Relaxed structures from a DFT study of the reaction O-AlMe(OiPr)* + H → O-AlMe* + iPrOH (ligand's removal by a hydrogen atom; following O-H* + AlMe2(OiPr) → O-AlMe(OiPr)* + CH4; the grafted Al is bonded to one O and one OH of the surface) on α-cristobalite SiO2(101) with 4.9 single silanols per nm²

They can include metastable forms and reference structures, such as a clean host or a free molecule. Learned potentials proposed many of the starting structures, and made any amorphous part.

A slab (AlCH18O64Si32, net moment 1 μB), relaxed in r2SCAN+rVV10 with the first 40 atoms held:
116
Lattice="12.8567 0 0 -2.0524 12.6918 0 0 0 25" pbc="T T F"
H 7.08 2.814 6
H 3.353 5.987 6
H -0.375 9.16 6
H 8.755 12.333 6
H 1.73 0.184 6.474
H 10.859 3.357 6.474
H 7.132 6.53 6.474
H 3.405 9.703 6.474
O 5.86 1.102 7.332
O 2.133 4.275 7.332
O 11.262 7.448 7.332
O 7.535 10.621 7.332
Si 6.589 2.542 7.355
Si 2.862 5.715 7.355
Si -0.866 8.888 7.355
Si 8.264 12.061 7.355
Si 2.254 0.294 7.843
O 9.266 0.518 7.774
Si 11.383 3.467 7.843
O 5.539 3.691 7.774
Si 7.656 6.64 7.843
O 1.812 6.864 7.774
Si 3.929 9.813 7.843
O 10.942 10.037 7.774
O 0 2.816 7.898
O 9.129 5.989 7.898
O 5.402 9.162 7.898
O 1.675 12.335 7.898
Si 5.232 0.017 8.345
O 2.383 1.84 8.29
Si 1.505 3.19 8.345
O 11.512 5.013 8.29
Si 10.634 6.363 8.345
O 7.785 8.186 8.29
Si 6.907 9.536 8.345
O 4.058 11.358 8.29
O 7.806 2.577 8.414
O 4.078 5.75 8.414
O 0.351 8.923 8.414
O 9.48 12.096 8.414
Si 1.629 8.045 8.831
Si 9.106 1.721 8.853
O 10.409 2.673 8.866
Si 5.377 4.906 8.875
O 6.69 5.843 8.858
O 2.943 8.998 8.863
Si 10.792 11.236 8.865
O -0.778 12.209 8.858
O 5.232 0.621 9.85
O 1.531 3.848 9.816
O 10.637 7.024 9.816
O 6.964 10.177 9.823
O 1.266 7.256 10.192
O 8.911 1.167 10.364
O 5.194 4.499 10.437
O 10.73 10.665 10.383
O 0.042 2.211 11.207
Si 0.828 3.624 11.241
O 5.446 8.545 11.203
Si 4.566 0.459 11.311
O 9.179 5.403 11.262
Si 9.97 6.817 11.263
Si 6.267 9.929 11.25
O 1.649 11.798 11.398
O 5.252 11.173 11.524
O 3.658 1.751 11.631
O -0.205 4.818 11.573
O 8.965 8.034 11.599
Si 1.82 7.589 11.661
O 1.904 9.188 11.697
O 3.309 6.997 11.777
Si 9.373 1.422 11.897
Si -1.723 10.927 11.944
Si 5.587 4.769 11.999
O 10.848 0.854 12.176
O -1.676 12.513 12.248
O 9.368 2.981 12.282
O 7.06 4.17 12.273
Si 4.684 7.648 12.339
O 5.753 0.415 12.431
Si 12.409 1.193 12.373
O 1.967 3.637 12.389
Si 8.636 4.415 12.433
O 11.136 6.83 12.382
O 7.392 9.958 12.416
O -0.281 10.369 12.417
Si 1.339 10.533 12.382
O 5.612 6.311 12.514
Si -0.42 5.939 12.726
Si 5.05 12.28 12.667
O 8.357 0.571 12.848
Si 3.331 2.863 12.765
O 0.867 6.922 12.789
Si 8.765 9.148 12.765
O 9.989 10.197 12.821
O 4.546 3.909 12.898
O 4.381 8.601 13.59
O -0.201 1.896 13.825
O 2.15 10.657 13.757
O 8.943 5.084 13.883
O -0.765 5.213 14.142
O 4.852 11.421 14.107
H 0.7 1.836 14.171
O 2.968 2.153 14.188
H 9.869 5.12 14.163
O 8.626 8.465 14.226
H -0.412 4.327 14.286
H 8.445 7.521 14.277
Al 3.594 9.925 14.438
H 3.634 1.622 14.63
H 5.687 11.229 14.576
H 6.996 10.118 15.224
C 3.637 9.743 16.364
H 2.996 8.92 16.692
H 4.638 9.518 16.743
H 3.286 10.642 16.877

A slab (AlCH18O64Si32, net moment 1 μB), relaxed in r2SCAN+rVV10 with the first 40 atoms held:
116
Lattice="12.8567 0 0 -2.0524 12.6918 0 0 0 25" pbc="T T F"
H 7.08 2.814 6
H 3.353 5.987 6
H -0.375 9.16 6
H 8.755 12.333 6
H 1.73 0.184 6.474
H 10.859 3.357 6.474
H 7.132 6.53 6.474
H 3.405 9.703 6.474
O 5.86 1.102 7.332
O 2.133 4.275 7.332
O 11.262 7.448 7.332
O 7.535 10.621 7.332
Si 6.589 2.542 7.355
Si 2.862 5.715 7.355
Si -0.866 8.888 7.355
Si 8.264 12.061 7.355
Si 2.254 0.294 7.843
O 9.266 0.518 7.774
Si 11.383 3.467 7.843
O 5.539 3.691 7.774
Si 7.656 6.64 7.843
O 1.812 6.864 7.774
Si 3.929 9.813 7.843
O 10.942 10.037 7.774
O 0 2.816 7.898
O 9.129 5.989 7.898
O 5.402 9.162 7.898
O 1.675 12.335 7.898
Si 5.232 0.017 8.345
O 2.383 1.84 8.29
Si 1.505 3.19 8.345
O 11.512 5.013 8.29
Si 10.634 6.363 8.345
O 7.785 8.186 8.29
Si 6.907 9.536 8.345
O 4.058 11.358 8.29
O 7.806 2.577 8.414
O 4.078 5.75 8.414
O 0.351 8.923 8.414
O 9.48 12.096 8.414
Si 1.629 8.045 8.831
Si 9.106 1.721 8.853
O 10.409 2.673 8.866
Si 5.377 4.906 8.875
O 6.69 5.842 8.858
O 2.943 8.997 8.863
Si 10.792 11.236 8.865
O -0.778 12.209 8.858
O 5.232 0.622 9.849
O 1.531 3.848 9.816
O 10.636 7.025 9.816
O 6.965 10.177 9.823
O 1.266 7.255 10.192
O 8.911 1.167 10.364
O 5.194 4.498 10.437
O 10.728 10.665 10.383
O 0.041 2.211 11.206
Si 0.828 3.624 11.242
O 5.446 8.545 11.203
Si 4.566 0.459 11.31
O 9.179 5.403 11.263
Si 9.97 6.817 11.263
Si 6.267 9.929 11.25
O 1.65 11.798 11.396
O 5.251 11.172 11.523
O 3.657 1.751 11.63
O -0.204 4.818 11.573
O 8.965 8.034 11.602
Si 1.821 7.589 11.66
O 1.905 9.188 11.695
O 3.309 6.997 11.776
Si 9.373 1.421 11.896
Si -1.723 10.928 11.943
Si 5.587 4.769 11.999
O 10.848 0.854 12.176
O -1.676 12.513 12.247
O 9.368 2.98 12.282
O 7.06 4.17 12.274
Si 4.684 7.648 12.339
O 5.753 0.416 12.43
Si 12.409 1.193 12.372
O 1.966 3.636 12.39
Si 8.636 4.414 12.433
O 11.136 6.83 12.382
O 7.392 9.96 12.416
O -0.28 10.369 12.413
Si 1.339 10.533 12.38
O 5.612 6.311 12.515
Si -0.419 5.939 12.726
Si 5.05 12.28 12.666
O 8.357 0.57 12.848
Si 3.332 2.863 12.765
O 0.868 6.922 12.789
Si 8.765 9.15 12.766
O 9.99 10.198 12.822
O 4.547 3.909 12.897
O 4.38 8.6 13.59
O -0.201 1.896 13.824
O 2.151 10.657 13.755
O 8.944 5.083 13.884
O -0.764 5.214 14.142
O 4.852 11.422 14.106
H 0.699 1.833 14.172
O 2.972 2.152 14.188
H 9.87 5.118 14.163
O 8.626 8.468 14.227
H -0.411 4.328 14.286
H 8.441 7.524 14.279
Al 3.596 9.926 14.436
H 3.64 1.622 14.629
H 5.686 11.239 14.58
H 7.005 10.169 15.237
C 3.635 9.746 16.362
H 2.996 8.92 16.687
H 4.636 9.527 16.746
H 3.276 10.643 16.874

A slab (AlCH18O64Si32, net moment 1 μB), relaxed in r2SCAN+rVV10 with the first 40 atoms held:
116
Lattice="12.8567 0 0 -2.0524 12.6918 0 0 0 25" pbc="T T F"
H 7.08 2.814 6
H 3.353 5.987 6
H -0.375 9.16 6
H 8.755 12.333 6
H 1.73 0.184 6.474
H 10.859 3.357 6.474
H 7.132 6.53 6.474
H 3.405 9.703 6.474
O 5.86 1.102 7.332
O 2.133 4.275 7.332
O 11.262 7.448 7.332
O 7.535 10.621 7.332
Si 6.589 2.542 7.355
Si 2.862 5.715 7.355
Si -0.866 8.888 7.355
Si 8.264 12.061 7.355
Si 2.254 0.294 7.843
O 9.266 0.518 7.774
Si 11.383 3.467 7.843
O 5.539 3.691 7.774
Si 7.656 6.64 7.843
O 1.812 6.864 7.774
Si 3.929 9.813 7.843
O 10.942 10.037 7.774
O 0 2.816 7.898
O 9.129 5.989 7.898
O 5.402 9.162 7.898
O 1.675 12.335 7.898
Si 5.232 0.017 8.345
O 2.383 1.84 8.29
Si 1.505 3.19 8.345
O 11.512 5.013 8.29
Si 10.634 6.363 8.345
O 7.785 8.186 8.29
Si 6.907 9.536 8.345
O 4.058 11.358 8.29
O 7.806 2.577 8.414
O 4.078 5.75 8.414
O 0.351 8.923 8.414
O 9.48 12.096 8.414
Si 9.106 1.719 8.854
O 10.407 2.674 8.865
Si 5.378 4.894 8.854
O 6.68 5.85 8.862
Si 1.65 8.063 8.851
O 2.952 9.02 8.863
Si 10.782 11.236 8.856
O -0.777 12.197 8.862
O 5.22 0.678 9.816
O 1.521 3.83 9.825
O 10.651 7.007 9.823
O 6.923 10.188 9.822
O 1.461 7.458 10.335
O 8.922 1.145 10.359
O 5.2 4.333 10.358
O 10.604 10.654 10.352
O 9.196 5.355 11.248
O 5.463 8.527 11.23
Si 4.534 0.457 11.256
O 0.056 2.192 11.26
Si 0.846 3.607 11.269
Si 9.979 6.773 11.265
Si 6.26 9.933 11.262
O 1.713 11.732 11.26
O 3.551 1.678 11.622
O -0.169 4.823 11.588
O 8.962 7.984 11.593
O 5.233 11.138 11.613
Si 9.406 1.366 11.891
Si 5.666 4.555 11.895
Si 1.933 7.708 11.866
Si 11.087 10.871 11.887
O 3.404 7.092 12.128
O 10.868 0.756 12.16
O 7.134 3.941 12.156
O 2.066 9.277 12.177
O -0.306 10.261 12.153
O -1.665 12.443 12.237
O 5.748 0.496 12.342
O 9.5 2.929 12.266
O 5.791 6.123 12.268
Si 12.423 1.129 12.39
O 1.997 3.642 12.404
Si 8.682 4.316 12.389
O 11.137 6.802 12.394
Si 4.942 7.49 12.372
O 7.415 9.967 12.392
Si 1.247 10.658 12.406
Si -0.392 5.944 12.74
Si 8.744 9.106 12.744
Si 4.998 12.321 12.674
O 8.344 0.566 12.839
Si 3.327 2.799 12.781
O 4.605 3.79 12.841
O 0.879 6.939 12.826
O 10.014 10.1 12.829
O 5.158 8.204 13.825
O 1.588 11.254 13.838
O -0.196 1.782 13.861
O 8.923 4.99 13.851
O 4.548 11.601 14.126
H 0.708 1.731 14.203
O 2.981 2.131 14.215
H 9.831 4.949 14.183
O -0.746 5.228 14.159
H 6.05 8.128 14.192
O 8.387 8.392 14.162
H 4.955 10.747 14.341
H -0.285 4.414 14.384
H 8.798 7.543 14.356
H 3.624 1.515 14.627
Al 2.739 11.798 15.023
H 3.297 9.565 16.096
C 3.073 10.561 16.498
H 2.198 10.454 17.143
H 3.909 10.864 17.133
